Relaxed surfaces of AlF2 (Imma)

Miller indices refer to the conventional cell with roughly a = 5.0 Å, b = 12.7 Å, c = 5.0 Å. A slab's termination, or an adsorbate's site, needn't be the most stable one. Unless it was free, the lattice is the bulk crystal's, which may come from another functional.

A (010) slab (8 Al and 16 F atoms), relaxed in r2SCAN with the first 10 atoms held:
24
Lattice="5.0164 0 0 0 5.0827 0 0 0 26.7751" pbc="T T F"
F 1.254 1.271 11.375
F 3.762 1.271 11.375
Al 0 0 11.609
Al 2.508 2.541 11.609
F 1.254 3.812 11.843
F 3.762 3.812 11.843
F 0 0.336 13.388
F 2.508 2.205 13.388
Al 2.508 3.364 14.823
Al 0 4.26 14.823
F 0 4.371 7.22
Al 0 0.645 8.219
Al 2.508 1.567 8.427
F 2.508 2.796 9.809
F 0 4.786 9.85
F 0 0.512 16.101
F 2.508 2.376 16.382
Al 0 0.219 17.829
F 1.213 4.013 17.858
F 3.803 4.013 17.858
Al 2.508 2.706 18.222
F 1.222 1.38 18.306
F 3.795 1.38 18.306
F 2.508 3.029 19.847

A (123) slab (28 Al and 56 F atoms), relaxed in r2SCAN:
84
Lattice="7.3527 0 0 0.4623 14.3121 0 0 0 24.7442" pbc="T T F"
F 6.668 4.403 6.542
F 1.648 11.108 6.555
F 4.288 3.701 7.075
Al 2.688 2.821 7.428
F 0.437 0.883 7.808
Al 5.637 4.583 7.825
F 3.979 12.235 7.757
F 3.493 8.276 7.924
Al 2.376 11.637 7.901
F 4.636 5.952 8.173
Al 1.458 4.863 8.45
F 6.457 13.459 8.548
F 7.124 5.342 8.737
F 1.55 12.887 8.733
F 2.22 6.347 9.048
Al 0.061 0.075 9.239
Al 3.856 7.264 9.212
F 2.493 10.56 9.23
Al 3.148 1.056 9.293
F 5.401 3.629 9.287
Al 4.859 13.058 9.266
F 5.554 7.886 9.44
F 6.302 1.361 9.838
F 1.538 0.766 10.085
F 0.72 9.043 10.106
F 3.175 8.425 10.45
F 3.979 1.984 10.661
F 4.149 6.18 10.728
Al 5.63 2.697 10.818
Al 6.425 8.643 10.821
F 7.536 13.512 10.846
F 7.287 3.424 10.941
Al 2.153 9.82 10.87
Al 5.28 11.005 10.873
F 1.113 11.226 11.341
F 3.59 10.693 11.547
F 2.447 4.575 11.682
F 4.943 4.032 11.824
F 6.123 11.883 12.248
F 5.963 1.739 12.291
Al 0.779 4.217 12.378
Al 3.885 5.41 12.372
Al 6.99 6.603 12.366
Al 0.44 12.566 12.372
F 1.807 9.082 12.453
F 2.109 13.249 12.497
F 2.826 6.788 12.92
F 5.322 6.245 13.062
F 4.179 0.128 13.197
F 7.119 13.907 13.403
F 0.483 7.397 13.803
Al 5.616 1 13.874
Al 1.344 2.177 13.923
Al 2.14 8.123 13.926
F 0.696 11.62 13.898
Al 2.952 14.128 13.871
F 3.62 4.641 14.016
F 3.791 8.836 14.084
F 4.594 2.396 14.295
F 7.049 1.777 14.638
F 6.232 10.054 14.659
F 1.468 9.459 14.907
F 2.216 2.935 15.304
F 5.276 0.26 15.514
Al 3.914 3.556 15.533
F 2.369 7.191 15.457
Al 4.621 9.764 15.451
Al 0.356 10.746 15.505
Al 3.373 12.074 15.478
F 5.549 4.473 15.696
F 0.645 5.478 16.007
F 6.682 12.245 16.011
F 1.775 11.673 16.196
Al 6.312 5.957 16.294
F 3.134 4.868 16.571
F 4.277 2.544 16.82
Al 5.856 13.496 16.843
Al 2.133 6.237 16.92
F 7.332 9.938 16.937
F 4.253 12.897 16.987
Al 5.082 7.999 17.317
F 3.482 7.119 17.67
F 1.101 6.418 18.202
F 6.584 14.025 18.189

A (231) slab (48 Al and 96 F atoms), relaxed in r2SCAN:
144
Lattice="11.3358 0 0 2.3381 14.5184 0 0 0 25.8693" pbc="T T F"
F 7.695 1.267 6.532
F 9.649 8.05 6.719
Al 11.2 1.396 7.043
F 4.489 6.947 7.208
F 2.192 4.264 7.488
F 2.945 12.562 7.642
Al 4.034 3.941 7.738
F 9.706 0.527 7.849
Al 7.877 0.592 8.021
F 7.057 7.548 7.967
F 5.506 9.431 7.955
F 8.121 9.74 8.046
F 3.909 2.075 8.1
Al 8.767 7.961 8.092
Al 11.863 3.935 8.162
F 1.891 8.207 8.29
F 6.081 0.626 8.352
Al 5.298 7.69 8.424
F 0.906 0.827 8.505
F 10.194 13.375 8.486
F 6.022 13.905 8.532
F 9.055 6.246 8.598
Al 6.681 10.522 8.738
Al 1.905 11.828 8.684
Al 4.497 0.806 9.211
F 2.753 10.426 9.258
F 1.456 3.093 9.523
F 8.187 1.352 9.591
F 5.725 6.415 9.607
F 4.093 8.252 9.619
F 9.586 8.453 9.59
Al 10.067 5.235 9.749
Al 2.313 8.687 9.834
Al 11.004 12.471 9.854
F 8.956 3.728 9.954
F 10.082 10.926 9.982
Al 4.585 5.09 10.128
Al 6.166 12.687 10.073
F 2.928 1.091 10.181
Al 1.154 1.466 10.159
F 10.701 1.885 10.218
F 11.953 9.273 10.201
F 6.742 9.35 10.169
F 5.303 1.972 10.323
F 7.402 13.988 10.389
F 1.936 7.128 10.682
F 3.072 14.345 10.779
Al 9.085 2.219 10.93
Al 10.359 9.369 10.961
F 5.837 4.232 11.152
F 7.216 11.578 11.365
F 2.797 9.363 11.508
F 7.459 2.387 11.71
F 8.738 9.573 11.706
F 1.404 2.135 11.839
Al 2.946 6.134 11.81
Al 4.249 13.367 11.779
F 9.321 0.668 11.87
Al 5.659 2.623 11.943
F 10.608 7.864 11.915
Al 6.958 9.905 11.919
F 3.196 11.864 11.873
F 5.18 10.191 11.987
F 1.905 4.646 12.105
Al 9.572 6.346 12.134
F 3.888 2.972 12.233
Al 10.724 13.663 12.154
F 9.894 3.124 12.256
F 11.123 10.313 12.285
F 6.68 8.221 12.511
F 5.443 0.968 12.668
Al 3.568 10.353 12.803
Al 2.277 3.178 13.066
F 11.738 12.563 13.201
F 10.501 5.311 13.358
F 6.058 3.219 13.584
F 7.287 10.408 13.613
F 1.957 10.559 13.636
Al 7.609 7.185 13.735
Al 8.795 14.387 13.716
F 3.941 8.886 13.765
F 0.665 3.341 13.883
Al 11.522 10.908 13.927
F 2.649 1.668 13.996
Al 10.223 3.626 13.95
F 6.573 5.667 13.955
F 4.441 11.396 14.03
F 7.86 12.863 13.999
Al 1.596 0.164 14.091
Al 2.899 7.398 14.059
F 8.442 3.959 14.163
F 9.722 11.145 14.16
F 3.048 4.168 14.361
F 9.965 1.953 14.504
F 11.344 9.299 14.717
Al 6.822 4.163 14.909
Al 8.096 11.313 14.939
F 5.111 13.705 15.09
F 3.909 6.403 15.187
F 11.878 11.559 15.547
F 12.117 14.062 15.481
F 10.439 4.181 15.7
F 5.228 4.259 15.669
Al 12.596 8.442 15.741
F 6.48 11.647 15.651
Al 4.691 12.066 15.711
F 2.917 12.441 15.688
Al 11.014 0.844 15.796
F 7.099 2.605 15.887
F 8.225 9.804 15.915
Al 6.176 1.061 16.015
Al 3.532 4.844 16.036
Al 7.114 8.297 16.12
F 7.595 5.079 16.279
F 1.752 5.279 16.25
F 11.456 7.117 16.263
F 4.389 10.438 16.346
F 8.994 12.179 16.278
F 3.092 3.105 16.611
Al 12.684 12.726 16.659
Al 10.5 3.01 17.132
Al 3.94 1.703 17.186
F 8.126 7.285 17.271
F 13.497 14.145 17.337
F 6.987 0.157 17.383
Al 11.883 5.841 17.446
F 4.94 12.704 17.365
F 11.1 12.905 17.517
F 3.954 5.325 17.579
Al 5.318 9.597 17.707
F 9.059 3.791 17.823
Al 8.414 5.57 17.778
F 1.937 11.456 17.769
Al 9.304 12.94 17.849
F 11.675 4.101 17.914
F 10.124 5.984 17.902
F 7.475 13.005 18.02
Al 1.811 9.591 18.131
F 2.9 0.97 18.227
F 3.653 9.268 18.382
F 1.356 6.585 18.661
Al 5.981 12.135 18.826
F 7.532 5.481 19.15
F 9.486 12.264 19.337

A (110) slab (24 Al and 48 F atoms), relaxed in r2SCAN with the first 30 atoms held:
72
Lattice="5.0827 0 0 0 13.7992 0 0 0 28.1094" pbc="T T F"
F 1.271 2.497 11.633
F 3.812 9.397 11.633
Al 1.719 5.729 11.718
Al 4.26 12.629 11.718
F 3.812 2.062 11.803
F 1.271 8.961 11.803
F 2.878 4.392 12.24
F 0.336 11.292 12.24
Al 2.541 2.735 12.886
Al 0 9.635 12.886
F 2.205 1.078 13.533
F 4.746 7.978 13.533
F 1.271 3.409 13.97
F 3.812 10.309 13.97
F 3.812 2.974 14.14
Al 0.822 6.641 14.055
F 1.271 9.873 14.14
Al 3.364 13.541 14.055
F 4.746 5.304 14.576
F 2.205 12.204 14.576
Al 0 3.647 15.223
Al 2.541 10.547 15.223
F 0.336 1.99 15.87
F 2.878 8.89 15.87
F 1.271 4.321 16.306
F 3.812 11.22 16.306
Al 4.26 0.653 16.391
Al 1.719 7.553 16.391
F 3.812 3.885 16.476
F 1.271 10.785 16.476
F 2.767 2.147 6.631
F 0.207 7.802 6.698
F 2.612 13.764 8.083
Al 2.434 1.696 8.168
Al 0.122 7.892 8.329
F 0.232 5.931 8.424
F 0.17 9.681 8.47
F 2.031 3.625 8.566
Al 0.176 11.538 8.602
F 0.954 1.512 9.104
Al 2.767 12.063 9.137
F 3.798 7.84 9.333
F 3.615 1.675 9.448
Al 1.073 4.795 9.464
F 1.374 7.788 9.55
F 2.534 10.026 9.661
F 4.892 3.626 9.924
Al 5.031 1.899 10.533
Al 2.623 8.598 10.588
F 0.233 0.224 11.095
F 2.932 7.041 11.435
F 0.391 13.141 16.675
F 2.775 6.158 17.014
Al 0.082 11.584 17.521
Al 2.489 4.484 17.577
F 2.35 2.757 18.185
F 5.075 10.156 18.448
Al 3.614 1.587 18.645
F 3.915 12.394 18.559
F 1.074 4.708 18.662
F 1.257 12.342 18.777
F 3.495 4.871 19.005
Al 0.226 8.118 18.972
F 4.572 2.758 19.544
Al 2.717 8.644 19.507
F 2.712 10.5 19.64
F 2.774 0.452 19.685
Al 2.664 12.29 19.781
Al 4.976 4.686 19.941
F 0.071 6.418 20.026
F 2.748 12.38 21.411
F 0.226 4.236 21.478

A (112) slab (40 Al and 80 F atoms), relaxed in r2SCAN:
120
Lattice="10.2172 0 0 -3.1284 14.3689 0 0 0 25.0829" pbc="T T F"
F 3.565 0.338 6.605
Al 0.601 9.324 6.809
F 5.113 3.798 6.905
F 1.911 7.907 6.993
F 3.18 10.664 7.159
F 9.106 0.153 7.487
F 7.631 7.332 7.503
F 3.78 5.865 7.608
F 2.274 13.002 7.578
Al 4.286 0.052 8.063
Al 4.979 4.675 8.298
Al 2.864 7.239 8.324
Al 3.398 11.867 8.314
Al 6.295 1.75 8.49
Al 4.813 8.965 8.599
F 0.696 9.39 8.777
F 2.401 2.245 8.92
F 5.982 5.978 8.861
F 4.416 13.14 8.877
F 4.749 10.671 8.998
F 6.162 3.427 9.077
Al 7.494 7.017 9.144
Al 5.907 14.252 9.134
F 8.478 5.488 9.201
F 6.9 12.71 9.192
F 7.81 1.36 9.306
F 6.344 8.553 9.323
F 0.26 0.835 9.609
F -1.273 7.982 9.608
F 0.136 3.359 9.686
F 3.965 4.516 9.717
F -1.454 10.524 9.653
F 2.43 11.619 9.728
Al -0.139 13.674 10.214
Al 1.367 2.113 10.252
Al 1.409 6.457 10.326
Al -0.277 9.306 10.289
Al -2.167 12.044 10.43
Al -0.609 4.806 10.46
F 2.46 0.827 11.03
F 7.128 6.823 10.961
F 0.887 8.068 10.989
F 5.543 14.028 10.959
F 0.686 10.584 11.117
F 2.252 3.423 11.206
F 1.156 13.08 11.393
F 4.754 2.889 11.506
Al 3.717 4.375 11.518
F 2.71 5.903 11.488
F 3.183 10.065 11.508
Al 2.141 11.571 11.529
F 0.354 1.983 11.819
F 5.194 5.398 11.803
F -1.27 9.163 11.801
F 3.629 12.57 11.814
F 5.032 7.933 11.945
F 6.578 0.739 11.964
Al 8.016 3.906 12.333
Al 6.474 11.117 12.319
Al 6.223 6.702 12.541
Al 4.659 13.886 12.541
Al 5.971 2.287 12.764
Al 4.43 9.498 12.75
F 7.414 5.47 13.138
F 5.868 12.665 13.119
F 8.817 0.834 13.269
F 3.498 4.241 13.281
F 7.251 8.006 13.279
F 1.874 11.421 13.264
Al 0.087 1.833 13.554
F 9.263 3.339 13.575
F -0.482 7.501 13.595
Al -1.489 9.029 13.565
F 7.692 10.515 13.577
F 1.072 0.324 13.69
F -0.023 9.981 13.877
F 1.542 2.82 13.966
F 1.342 5.336 14.094
F 5.317 6.581 14.121
F -0.232 12.576 14.053
F 3.774 13.745 14.124
Al 2.838 8.598 14.623
Al 4.396 1.36 14.653
Al 2.506 4.098 14.794
Al 0.82 6.947 14.756
Al 0.862 11.29 14.831
Al -0.76 14.099 14.868
F -0.202 1.785 15.354
F 3.683 2.88 15.43
F -1.736 8.888 15.366
F 2.093 10.045 15.397
F 3.502 5.422 15.475
F 1.968 12.569 15.474
F 6.102 4.851 15.76
F 4.636 12.044 15.777
F 5.546 0.694 15.891
Al 4.952 6.387 15.939
F 3.967 7.915 15.882
Al 3.411 13.521 15.949
F 6.284 9.976 16.006
F 7.697 2.733 16.084
F 8.03 0.264 16.206
F 6.463 7.426 16.222
F -0.172 11.159 16.163
F 1.533 4.014 16.306
Al 7.633 4.439 16.484
Al 6.15 11.654 16.593
Al 9.048 1.537 16.769
Al -0.635 6.165 16.759
Al 7.467 8.729 16.784
Al -2.057 13.352 17.02
F -0.046 0.401 17.505
F -1.551 7.538 17.475
F 4.814 6.072 17.58
F 3.34 13.251 17.596
F 9.266 2.74 17.924
F 0.317 5.497 18.09
F 7.333 9.606 18.178
Al 1.628 4.079 18.274
F -1.337 13.066 18.478

A (111) slab (48 Al and 96 F atoms), relaxed in r2SCAN with the first 50 atoms held:
144
Lattice="13.7992 0 0 3.6472 13.8091 0 0 0 24.2404" pbc="T T F"
F 3.481 6.715 10.4
F 5.304 13.619 10.4
F 5.243 2.061 10.713
F 7.066 8.965 10.713
Al 3.906 3.267 11.113
Al 5.729 10.172 11.113
F 6.154 6.008 11.168
F 7.978 12.913 11.168
F 13.126 0.202 11.354
Al 6.9 1.871 11.417
F 7.138 3.654 11.354
Al 7.811 5.323 11.417
F 14.949 7.107 11.354
Al 8.723 8.775 11.417
F 8.961 10.559 11.354
Al 9.635 12.228 11.417
F 6.661 0.087 11.479
F 14.473 3.539 11.479
F 8.485 6.992 11.479
F 16.296 10.444 11.479
Al 9.893 0.475 11.72
F 9.468 4.638 11.665
Al 11.717 7.379 11.72
F 11.292 11.542 11.665
F 8.557 1.681 12.12
F 10.38 8.585 12.12
F 12.142 3.932 12.433
F 13.966 10.836 12.433
Al 10.805 5.138 12.833
Al 12.629 12.042 12.833
F 11.23 0.975 12.888
F 13.054 7.879 12.888
Al 12.887 0.289 13.137
F 6.226 2.073 13.074
Al 13.799 3.742 13.137
F 14.037 5.525 13.074
Al 14.711 7.194 13.137
F 8.05 8.977 13.074
Al 15.623 10.646 13.137
F 15.861 12.43 13.074
F 13.561 1.958 13.199
F 7.573 5.41 13.199
F 15.385 8.863 13.199
F 9.397 12.315 13.199
Al 2.994 2.345 13.44
F 2.569 6.509 13.385
Al 4.818 9.25 13.44
F 4.392 13.413 13.385
F 1.657 3.552 13.84
F 3.481 10.456 13.84
F 4.414 6.328 6.022
F 10.135 11.943 6.603
F 8.017 5.129 6.679
F 7.067 1.944 6.802
F 8.924 9.096 6.814
Al 6.253 13.572 7.371
Al 4.417 6.338 7.659
F 1.182 3.439 7.961
Al 9.833 8.53 8.049
F 15.622 10.454 8.01
F 9.715 1.002 8.1
Al 8.053 1.593 8.06
Al 8.885 5.082 8.073
F 2.683 6.807 8.061
F 9.185 6.87 8.064
F 11.477 7.825 8.06
F 12.686 11.642 8.102
Al 10.854 11.927 8.073
F 4.465 13.72 8.055
Al 11.902 3.553 8.232
F 11.229 13.654 8.178
F 8.729 3.28 8.257
F 10.705 10.14 8.346
F 10.608 4.917 8.452
Al 13.849 10.373 8.595
F 14.031 7.039 8.929
F 12.179 0.239 8.961
F 13.07 4.248 9.446
Al 12.704 8.179 9.364
Al 10.907 1.439 9.453
Al 0.951 3.482 9.625
F 8.036 5.28 9.62
F 3.322 12.069 9.632
F 9.964 12.133 9.611
Al 0.034 0.059 9.66
F 7.528 1.739 9.74
F 14.02 1.825 9.705
Al 1.859 6.903 9.686
F 9.37 8.643 9.747
F 15.836 8.716 9.695
Al 16.423 10.445 9.716
F 1.662 5.15 9.82
F 4.308 9.801 9.784
F 14.651 11.179 9.932
F 2.604 2.75 9.993
Al 6.623 12.384 9.987
Al 4.777 5.454 10.102
F 7.083 12.741 14.022
F 5.113 5.777 14.059
Al 3.924 7.044 14.537
Al 2.113 0.136 14.554
F 7.868 1.322 14.617
F 6.12 9.778 14.559
F 7.031 7.383 14.653
Al 6.083 2.084 14.838
F 4.395 2.706 14.752
F 6.694 3.776 14.796
F 13.172 3.921 14.822
F 8.501 10.679 14.817
F 14.982 10.762 14.819
F 5.402 0.444 14.924
F 12.556 0.39 14.938
Al 6.771 5.619 14.894
F 14.326 7.235 14.866
Al 7.773 9.008 14.919
Al 8.657 12.455 14.866
F 9.509 8.236 15.068
Al 11.627 11.116 15.114
Al 9.791 4.373 15.174
F 8.498 5.513 15.558
F 10.32 12.256 15.593
Al 8.655 2.173 15.928
F 11.804 2.392 16.164
F 12.032 7.619 16.245
Al 10.734 8.917 16.191
F 9.822 0.897 16.431
F 6.051 5.708 16.403
F 7.85 12.581 16.44
F 14.937 12.694 16.354
Al 11.645 0.619 16.464
F 6.901 2.076 16.534
Al 12.674 3.985 16.515
F 11.042 4.711 16.472
F 13.849 9.267 16.457
Al 14.504 10.955 16.512
F 12.823 11.528 16.459
F 13.359 5.626 16.647
Al 13.863 7.416 16.597
F 7.634 9.054 16.586
Al 2.644 6.741 16.944
Al 6.042 12.743 17.145
F 15.543 10.642 17.748
F 13.551 3.358 17.751
F 12.314 0.605 17.957

A (103) slab (28 Al and 56 F atoms), relaxed in r2SCAN with the first 32 atoms held:
84
Lattice="10.2172 0 0 -2.1302 9.9927 0 0 0 25.2028" pbc="T T F"
F 5.246 6.311 10.678
F 7.052 8.542 10.678
Al 0 0 10.996
F 6.983 2.317 10.996
Al 4.044 4.996 10.996
F 1.104 7.676 10.996
F 1.035 1.45 11.315
F 2.841 3.681 11.315
F 8.831 0.822 11.799
F 2.951 6.181 11.799
Al 5.861 7.66 11.775
Al 3.791 9.335 11.822
F 8.94 3.321 12.283
F 0.529 5.553 12.283
Al 7.738 2.006 12.601
F 4.798 4.686 12.601
Al 1.564 7.003 12.601
F -1.67 9.319 12.601
F 6.535 0.692 12.92
F 2.599 8.453 12.92
F 6.645 3.191 13.404
Al -0.662 4.67 13.381
Al 7.485 6.346 13.427
F 0.178 7.824 13.404
F 2.418 0.332 13.888
F 4.223 2.563 13.888
F 8.492 1.696 14.207
Al 5.259 4.013 14.207
F 2.025 6.33 14.207
Al -0.915 9.009 14.207
F 6.294 5.463 14.525
F 8.1 7.694 14.525
F 2.746 6.856 6.352
F 8.665 0.061 6.775
Al 6.41 5.412 6.932
F 0.107 2.317 7.329
F 2.019 4.499 7.409
F 4.721 5.946 7.628
Al 9.147 1.182 7.837
F 6.051 3.766 7.841
Al 2.917 6.012 7.757
F -0.472 8.244 7.871
F 7.871 2.132 8.481
Al 0.776 3.709 8.509
Al 8.812 5.312 8.563
F 1.615 6.853 8.653
F 5.499 1.567 9.076
F 1.568 9.336 9.09
F 9.747 0.621 9.342
Al 0.337 7.993 9.323
Al 6.509 3.025 9.391
F 3.266 5.306 9.42
F 7.682 4.361 9.733
F -0.827 6.575 9.715
Al 4.32 0.643 10.165
Al 2.274 2.308 10.24
F 5.157 3.827 10.229
F -0.74 9.174 10.249
F 0.102 0.186 14.974
Al 2.984 1.705 14.963
Al 0.939 3.37 15.038
F 3.869 4.832 14.954
F 3.955 7.431 15.487
F 5.664 9.644 15.47
Al 8.966 0.988 15.812
F -0.138 8.7 15.783
F 5.729 3.392 15.861
Al 2.792 6.012 15.88
F -0.241 2.446 16.127
F 1.56 4.67 16.113
F 1.514 7.152 16.55
Al 4.533 8.694 16.64
Al 4.483 0.304 16.694
F 7.604 1.881 16.722
F 3.601 5.762 17.332
F 9.425 0.246 17.362
Al 6.329 2.831 17.366
Al 0.211 7.994 17.446
F -1.592 8.06 17.575
F 1.109 9.506 17.794
F 5.152 1.696 17.874
Al 6.936 8.594 18.271
F 6.811 3.952 18.428
F 0.382 7.15 18.851

A (150) slab (20 Al and 40 F atoms), relaxed in r2SCAN with the first 21 atoms held:
60
Lattice="5.0827 0 0 2.5414 14.0922 0 0 0 25.2269" pbc="T T F"
F 5.419 2.344 10.525
F 3.812 12.17 10.6
Al 5.083 13.393 10.964
F 3.812 0.523 11.328
F 2.205 10.349 11.403
Al 4.26 7.463 11.536
F 1.271 0.31 11.744
F 2.205 4.576 11.669
Al 5.083 1.533 12.108
F 3.812 2.755 12.472
F 5.419 12.581 12.547
Al 3.364 9.695 12.68
F 5.419 6.808 12.813
F 1.271 2.542 12.888
Al 2.541 3.765 13.252
F 3.812 4.987 13.616
F 4.746 0.721 13.691
Al 4.26 11.927 13.824
F 1.271 4.774 14.032
F 2.205 9.04 13.957
Al 5.083 5.997 14.396
F 2.655 5.853 6.425
F 4.659 9.739 7.08
Al 2.924 13.909 7.444
Al 2.406 6.72 7.771
F 6.22 7.843 7.764
Al 2.982 0.943 7.907
F 5.656 3.532 8.106
F 3.753 7.643 8.268
F 2.894 12.239 8.295
Al 5.031 9.038 8.546
F 6.398 10.152 8.975
Al 4.381 3.058 9.101
F 2.089 5.815 9.206
F 2.245 0.117 9.44
F 3.789 9.979 9.45
Al 2.527 11.193 9.776
F 5.337 8.128 10.154
F 6.336 12.372 10.198
Al 3.381 5.187 10.412
F 3.806 7.209 14.714
F 2.849 2.974 14.817
Al 0.875 0.058 14.904
F 6.31 6.974 15.19
F 5.38 11.357 15.151
Al 2.527 8.197 15.636
F 3.73 9.586 15.826
F 4.662 5.009 15.944
Al 1.932 2.236 16.182
F 7.192 13.726 16.165
F 6.304 9.277 16.295
Al 5.023 10.392 16.749
F 3.877 11.993 17.018
F 3.427 2.712 17.143
Al 5 3.737 17.145
F 2.903 7.414 17.066
F 6.32 11.559 17.507
Al 2.448 12.716 17.557
F 4.565 9.903 18.266
F 2.562 13.697 18.851

A (172) slab (32 Al and 64 F atoms), relaxed in r2SCAN with the first 36 atoms held:
96
Lattice="10.2826 0 0 -1.3213 11.1689 0 0 0 25.2308" pbc="T T F"
Al 9.259 5.602 10.527
F 8.477 7.214 10.703
F 1.063 10.508 10.671
F 1.61 2.35 11.007
F 9.43 1.664 11.066
Al 2.819 10.188 11.136
Al 7.987 8.861 11.241
Al 2.872 7.533 11.346
F 7.865 4.888 11.416
F 5.402 4.202 11.475
F 4.628 7.214 11.811
F 7.497 10.507 11.779
Al 8.036 0.951 11.954
F 7.253 2.563 12.13
F -0.161 5.857 12.098
F -0.935 8.869 12.434
F 6.885 8.182 12.493
Al 1.595 5.537 12.563
Al 6.763 4.21 12.668
F 6.642 0.237 12.843
Al 1.648 2.882 12.773
F 2.857 10.72 12.902
F 3.405 2.563 13.238
F 6.273 5.856 13.206
Al 5.491 7.469 13.381
F 8.898 1.206 13.525
F 4.708 9.081 13.557
F 5.661 3.531 13.92
F 8.124 4.218 13.861
Al 0.372 0.886 13.99
Al 4.218 10.728 14.095
Al -0.897 9.4 14.2
F 1.633 6.069 14.329
F 4.097 6.756 14.27
F 5.049 1.206 14.633
F 0.86 9.081 14.664
Al 3.04 10.743 6.793
F 3.616 3.482 6.861
Al 8.782 8.434 7.024
F 2.315 7.992 7.184
F -0.175 7.28 7.305
F -0.607 9.884 7.539
F 1.866 5.508 7.676
F 5.172 8.973 7.733
Al 2.647 4.042 8.047
F 5.474 0.369 8.135
F 1.644 10.875 8.2
Al 6.455 8.085 8.31
Al 1.419 7.181 8.351
F 1.383 3.044 8.531
F 9.202 2.4 8.622
Al 6.546 5.507 8.672
F 8.311 5.344 8.989
Al 0.218 10.31 9.124
F 0.787 0.728 9.216
F 0.855 8.637 9.179
F 3.578 4.175 9.488
F 0.336 6.271 9.545
F 2.789 6.984 9.563
Al 5.428 0.866 9.847
Al 0.159 2.334 9.759
Al 5.317 3.487 9.791
F 6.67 8.809 9.968
F 9.036 9.615 9.984
F 7.162 0.69 10.388
F -0.21 4.017 10.375
Al 4.213 2.792 14.815
F 6.354 7.745 14.895
F 3.338 4.334 15.013
F 5.621 10.805 15.24
F 2.894 1.849 15.607
Al 8.209 5.004 15.574
Al 3.074 6.085 15.586
F 3.174 10.229 15.571
Al 8.033 7.655 15.699
F 0.458 1.364 15.772
F -0.336 4.285 15.875
F 2.568 7.769 15.962
F 5.148 3.061 16.335
Al 1.321 8.937 16.384
F 0.668 10.613 16.46
Al 6.946 2.934 16.606
F 4.317 5.957 16.699
F 1.793 5.556 16.821
Al 7.209 0.335 16.937
Al 1.841 1.172 16.99
F 0.134 7.952 16.999
F 7.53 8.031 17.236
F 1.682 3.025 17.35
Al 0.663 4.382 17.284
F 7.379 10.927 17.329
Al 3.488 10.755 17.439
F 3.608 0.855 17.692
F 2.378 9.421 17.788
F 1.062 0.873 18.417
F -0.287 4.638 18.577

A (301) slab (28 Al and 56 F atoms), relaxed in r2SCAN:
84
Lattice="10.2826 0 0 2.2469 10.034 0 0 0 25.0387" pbc="T T F"
F 2.915 2.266 6.179
F 8.096 7.987 7.248
F 3.348 0.334 7.705
Al 2.398 1.908 7.7
F 1.374 3.479 7.692
F 5.616 5.021 7.754
Al 7.407 9.81 7.786
Al 9.063 6.693 7.992
F 12.006 8.975 8.082
F 0.988 1.039 8.29
Al 10.377 4.437 8.468
F 7.67 6.058 8.897
F 8.889 1.185 9.243
F 3.072 2.427 9.262
F 7.138 3.458 9.253
Al 6.221 5.045 9.312
F 9.657 7.72 9.342
Al 12.472 9.984 9.344
F 3.723 8.878 9.627
F 1.174 5.108 9.728
F 5.345 6.718 9.657
Al 8.761 2.902 9.79
Al 3.67 7.145 9.75
F 4.788 4.161 10.002
Al 7.27 9.817 10.437
F 5.067 1.604 10.544
F 11.518 9.004 10.568
F 0.613 0.84 10.834
F 9.042 9.703 10.794
Al 3.875 2.879 10.86
F 6.858 5.242 11.05
Al 9.971 8.21 11.052
Al 2.072 5.786 11.239
F 2.63 4.064 11.283
F 10.811 6.697 11.4
F 8.451 7.272 11.53
F 2.803 1.709 11.794
F 4.825 3.303 12.318
Al 8.946 3.032 12.377
F 4.314 9.411 12.425
Al 1.272 1.019 12.519
F 8.955 4.88 12.517
Al 7.537 6.036 12.519
F 6.119 7.192 12.522
F 10.76 2.662 12.614
F 10.25 8.769 12.721
Al 6.129 9.04 12.662
F 10.025 0.329 13.244
F 6.624 4.8 13.509
F 4.264 5.375 13.639
Al 2.719 6.286 13.799
F 2.162 8.008 13.755
Al 5.104 3.862 13.987
F 8.216 6.83 13.988
F 1.932 1.198 14.205
F 6.032 2.37 14.245
Al 11.2 9.193 14.179
F 7.761 0.434 14.495
F 3.557 3.068 14.471
Al 7.804 2.255 14.602
F 10.287 7.911 15.037
Al 6.313 9.17 15.249
Al 1.122 4.927 15.288
F 3.618 6.964 15.31
F 1.068 3.194 15.412
F 9.73 5.354 15.382
Al 2.602 2.088 15.695
F 5.417 4.352 15.696
Al 8.853 7.027 15.726
F 3.939 0.853 15.796
F 7.936 8.615 15.786
F 12.002 9.645 15.776
F 7.405 6.014 16.142
Al 4.697 7.635 16.57
F 1.557 0.999 16.748
F 3.069 3.097 16.957
Al 6.012 5.379 17.047
Al 0.147 0.131 17.339
F 9.48 1.704 17.333
Al 7.667 2.262 17.253
F 9.458 7.051 17.285
F 3.418 8.594 17.347
F 6.978 4.085 17.791
F 12.159 9.806 18.859
